Relaxed surfaces of Cr9C7N2 (Immm)

Miller indices refer to the conventional cell with roughly a = 8.7 Å, b = 8.7 Å, c = 4.1 Å. A slab's termination, or an adsorbate's site, needn't be the most stable one. Unless it was free, the lattice is the bulk crystal's, which may come from another functional.

A (110) slab (14 C, 18 Cr and 4 N atoms, net moment 36.6 μB), relaxed in r2SCAN:
36
Lattice="4.1346 0 0 2.0673 6.2174 0 0 0 24.654" pbc="T T F"
C 2.067 4.164 7.103
C 4.135 6.206 7.104
Cr 2.067 2.069 7.238
N 4.135 2.065 7.168
Cr 4.135 4.196 7.245
Cr 2.067 6.179 7.27
C 2.067 2.07 9.189
Cr 4.135 2.089 9.234
C 4.135 4.158 9.191
C 2.067 6.216 9.203
Cr 2.067 4.146 9.255
Cr 4.135 6.216 9.285
C 2.067 -0.001 11.292
Cr 4.135 0.021 11.325
Cr 2.067 2.074 11.298
C 4.135 2.071 11.289
N 2.067 4.148 11.292
Cr 4.135 4.132 11.317
Cr 4.135 2.088 13.337
Cr 4.135 6.199 13.329
C 4.135 0.003 13.362
N 2.067 2.072 13.362
Cr 2.067 4.147 13.356
C 4.135 4.149 13.365
Cr 4.135 0.004 15.369
Cr 2.067 2.075 15.399
Cr 4.135 4.131 15.42
C 2.067 0.005 15.451
C 4.135 2.063 15.463
C 2.067 4.151 15.465
Cr 2.067 0.041 17.384
Cr 4.135 2.024 17.409
Cr 2.067 4.152 17.416
C 4.135 0.014 17.55
N 4.135 4.155 17.486
C 2.067 2.056 17.551

A (001) slab (35 C, 45 Cr and 10 N atoms, net moment 90.8 μB), relaxed in r2SCAN:
90
Lattice="8.7908 0 0 0 8.7948 0 0 0 22.5492" pbc="T T F"
C 1.461 1.458 7.101
C 4.395 1.482 7.103
C 7.33 1.458 7.101
C 4.395 4.397 7.098
C 1.461 7.337 7.101
C 4.395 7.313 7.103
C 7.33 7.337 7.101
Cr 2.909 0 7.238
Cr 5.882 0 7.238
Cr 0 2.883 7.226
N 1.467 4.397 7.153
N 7.323 4.397 7.153
Cr 0 5.912 7.226
Cr 0 0 7.284
Cr 2.962 2.918 7.257
Cr 5.829 2.918 7.257
Cr 2.962 5.877 7.257
Cr 5.829 5.877 7.257
C 0 0 9.196
N 2.926 0 9.181
N 5.865 0 9.181
Cr 4.395 1.465 9.232
C 0 2.919 9.179
C 2.938 2.929 9.189
C 5.853 2.929 9.189
Cr 1.456 4.397 9.202
Cr 7.335 4.397 9.202
C 0 5.875 9.179
C 2.938 5.866 9.189
C 5.853 5.866 9.189
Cr 4.395 7.33 9.232
Cr 1.465 1.48 9.256
Cr 7.326 1.48 9.256
Cr 4.395 4.397 9.278
Cr 1.465 7.314 9.256
Cr 7.326 7.314 9.256
Cr 0 0 11.275
Cr 2.946 0 11.275
Cr 5.845 0 11.275
C 1.462 1.467 11.275
C 4.395 1.47 11.275
C 7.328 1.467 11.275
Cr 0 2.941 11.275
Cr 2.927 2.913 11.275
Cr 5.864 2.913 11.275
N 1.465 4.397 11.275
C 4.395 4.397 11.275
N 7.326 4.397 11.275
Cr 0 5.854 11.275
Cr 2.927 5.882 11.275
Cr 5.864 5.882 11.275
C 1.462 7.327 11.275
C 4.395 7.325 11.275
C 7.328 7.327 11.275
Cr 1.465 1.48 13.293
Cr 4.395 1.465 13.317
Cr 7.326 1.48 13.293
Cr 1.456 4.397 13.347
Cr 4.395 4.397 13.271
Cr 7.335 4.397 13.347
Cr 1.465 7.314 13.293
Cr 4.395 7.33 13.317
Cr 7.326 7.314 13.293
C 0 0 13.353
N 2.926 0 13.368
N 5.865 0 13.368
C 0 2.919 13.37
C 2.938 2.929 13.36
C 5.853 2.929 13.36
C 0 5.875 13.37
C 2.938 5.866 13.36
C 5.853 5.866 13.36
Cr 0 0 15.265
Cr 2.909 0 15.311
Cr 5.882 0 15.311
Cr 0 2.883 15.323
Cr 2.962 2.918 15.292
Cr 5.829 2.918 15.292
Cr 0 5.912 15.323
Cr 2.962 5.877 15.292
Cr 5.829 5.877 15.292
C 1.461 1.458 15.448
C 4.395 1.482 15.446
C 7.33 1.458 15.448
N 1.467 4.397 15.396
N 7.323 4.397 15.396
C 1.461 7.337 15.448
C 4.395 7.313 15.446
C 7.33 7.337 15.448
C 4.395 4.397 15.451

A (130) slab (28 C, 36 Cr and 8 N atoms, net moment 71.5 μB), relaxed in r2SCAN:
72
Lattice="4.1346 0 0 2.0673 13.9001 0 0 0 24.5076" pbc="T T F"
C 4.135 1.975 7.15
C 2.067 6.617 7.162
N 4.135 11.213 7.186
Cr 4.135 6.632 7.328
Cr 2.067 11.25 7.293
Cr 2.067 2 7.361
C 2.067 3.666 8.086
C 4.135 8.297 8.103
C 2.067 12.931 8.066
Cr 4.135 3.586 8.216
Cr 4.135 12.816 8.203
Cr 2.067 8.19 8.252
Cr 4.135 0.806 8.83
C 2.067 0.909 8.906
Cr 2.067 5.461 8.931
N 4.135 5.556 8.902
Cr 4.135 10.103 8.888
C 2.067 10.161 8.903
C 4.135 12.032 9.931
Cr 2.067 2.753 10.036
N 4.135 2.795 9.951
C 2.067 7.386 9.953
Cr 2.067 12.016 10.026
Cr 4.135 7.399 10.069
C 4.135 9.255 10.85
C 2.067 13.898 10.825
C 2.067 4.631 10.86
Cr 4.135 4.612 10.919
Cr 2.067 9.276 10.862
Cr 4.135 13.877 10.856
C 2.067 1.83 11.791
Cr 4.135 1.804 11.786
Cr 2.067 6.456 11.772
C 4.135 6.479 11.816
N 2.067 11.104 11.79
Cr 4.135 11.079 11.777
C 4.135 3.731 12.717
Cr 2.067 3.757 12.722
N 2.067 8.357 12.718
Cr 4.135 8.382 12.731
Cr 2.067 13.005 12.735
C 4.135 12.982 12.691
Cr 2.067 0.948 13.588
C 4.135 0.93 13.647
Cr 2.067 10.184 13.645
C 2.067 5.562 13.682
Cr 4.135 5.584 13.651
C 4.135 10.206 13.658
Cr 4.135 12.062 14.438
Cr 4.135 2.807 14.472
Cr 2.067 7.445 14.482
N 2.067 2.766 14.557
C 4.135 7.428 14.577
C 2.067 12.075 14.554
N 2.067 0.004 15.606
Cr 4.135 0.099 15.576
C 4.135 4.652 15.601
C 2.067 9.3 15.604
Cr 4.135 9.357 15.619
Cr 2.067 4.755 15.678
Cr 2.067 1.975 16.292
Cr 4.135 6.645 16.305
Cr 2.067 11.271 16.256
C 4.135 1.894 16.421
C 2.067 6.53 16.442
C 4.135 11.164 16.405
Cr 4.135 3.561 17.147
Cr 2.067 8.211 17.214
Cr 4.135 12.829 17.179
N 4.135 8.247 17.322
C 2.067 12.844 17.346
C 2.067 3.586 17.357

A (332) slab (56 C, 72 Cr and 16 N atoms, net moment 143.9 μB), relaxed in r2SCAN with the first 72 atoms held:
144
Lattice="8.7818 0 0 -0.004 12.4349 0 0 0 27.4608" pbc="T T F"
C 0.004 0 11.531
C 5.862 -0.001 11.535
Cr 0.01 2.076 11.538
Cr 2.941 2.062 11.542
Cr 5.851 2.077 11.525
C 0.002 4.15 11.531
N 2.936 4.147 11.537
C 5.86 4.149 11.535
Cr 0.009 6.202 11.539
Cr 2.928 6.231 11.531
Cr 5.86 6.216 11.535
N 0.002 8.286 11.533
C 2.936 8.283 11.539
C 5.86 8.284 11.535
Cr -0.003 10.371 11.528
Cr 2.928 10.357 11.532
Cr 5.869 10.356 11.545
C 2.934 12.433 11.539
Cr 1.471 0.013 12.995
C 1.478 2.065 13.003
C 4.402 2.066 12.999
N 7.326 2.068 12.996
Cr 1.47 4.139 12.996
Cr 4.411 4.138 13.009
Cr 7.321 4.153 12.992
C 1.476 6.215 13.002
C 4.4 6.216 12.999
C 7.324 6.217 12.995
Cr 1.479 8.279 13.006
Cr 4.389 8.294 12.989
Cr 7.33 8.293 13.002
N 1.474 10.364 13.001
C 4.398 10.366 12.998
C 7.322 10.367 12.994
Cr 4.398 12.433 12.999
Cr 7.329 12.419 13.003
Cr 0.021 2.061 14.469
Cr 2.931 2.076 14.452
Cr 5.872 2.075 14.465
N 0.016 4.147 14.465
C 2.94 4.148 14.462
C 5.864 4.149 14.458
Cr 0.009 6.23 14.458
Cr 2.94 6.216 14.462
Cr 5.871 6.201 14.466
C 0.016 8.282 14.466
C 2.94 8.283 14.463
N 5.864 8.285 14.46
Cr 0.008 10.356 14.459
Cr 2.949 10.355 14.472
Cr 5.859 10.37 14.455
C 0.014 12.432 14.466
C 2.938 12.433 14.462
C 5.862 12.434 14.459
Cr 7.332 0.012 15.922
C 1.482 2.065 15.926
N 4.406 2.067 15.923
C 7.34 2.064 15.93
Cr 1.491 4.137 15.936
Cr 7.332 4.138 15.923
Cr 4.401 4.153 15.919
C 1.48 6.215 15.926
C 4.404 6.216 15.922
C 7.338 6.214 15.929
Cr 1.469 8.293 15.916
Cr 4.41 8.292 15.929
Cr 7.341 8.278 15.933
C 1.478 10.365 15.925
C 4.402 10.366 15.922
N 7.336 10.363 15.928
Cr 1.478 12.433 15.926
Cr 4.409 12.418 15.93
C 7.322 6.236 7.242
C 7.324 2.007 7.259
N 7.312 10.43 7.294
Cr 7.31 4.2 7.484
Cr 7.325 8.228 7.458
Cr 7.326 12.422 7.513
C 0.018 0.004 8.633
C 5.857 0.004 8.634
C 0.022 4.155 8.595
C 0.025 8.273 8.608
C 5.843 8.275 8.604
Cr 5.904 2.074 8.673
Cr 8.718 2.084 8.7
N 5.882 4.153 8.651
Cr 5.89 6.229 8.705
Cr 8.74 6.23 8.729
Cr 5.915 10.344 8.695
Cr 8.736 10.332 8.693
C 4.397 2.061 10.03
C 1.46 6.215 10.027
C 4.398 6.226 10.027
C 1.46 10.369 10.033
Cr 4.503 0.023 10.122
N 1.406 2.071 10.1
C 7.312 2.072 10.06
Cr 4.48 4.145 10.104
Cr 1.365 4.157 10.076
C 7.323 6.219 10.062
Cr 1.374 8.288 10.114
Cr 4.5 8.263 10.099
N 4.453 10.366 10.101
C 7.331 10.36 10.066
Cr 1.36 12.414 10.118
Cr 7.324 0.003 10.216
Cr 7.309 4.135 10.206
Cr 7.326 8.292 10.211
Cr 0.017 6.211 17.245
Cr 0.011 10.357 17.25
Cr 0.033 2.08 17.254
Cr 2.839 6.191 17.339
Cr 5.977 6.235 17.343
Cr 5.964 10.361 17.347
C 5.882 -0.001 17.434
Cr 2.862 2.069 17.357
Cr 5.976 2.057 17.385
C 0.029 4.143 17.401
N 5.936 4.143 17.361
C 2.945 4.153 17.431
C 0.007 8.289 17.395
N 2.885 8.283 17.36
C 5.878 8.28 17.428
Cr 2.838 10.386 17.361
C 0.015 12.43 17.399
C 2.94 12.423 17.433
Cr 7.38 12.419 18.732
N 1.46 2.061 18.81
Cr 1.438 4.14 18.788
Cr 7.406 4.13 18.761
C 1.485 6.21 18.826
C 7.324 6.21 18.828
Cr 1.423 8.305 18.766
Cr 7.383 8.317 18.768
Cr 1.448 12.42 18.756
C 7.319 2.059 18.866
C 1.495 10.374 18.857
C 7.312 10.376 18.853
Cr 0.012 6.227 19.948
Cr 0.032 2.014 19.977
Cr 0.013 10.421 20.003
C 0.018 4.207 20.202
N 0.026 8.219 20.167
C 0.016 12.413 20.219
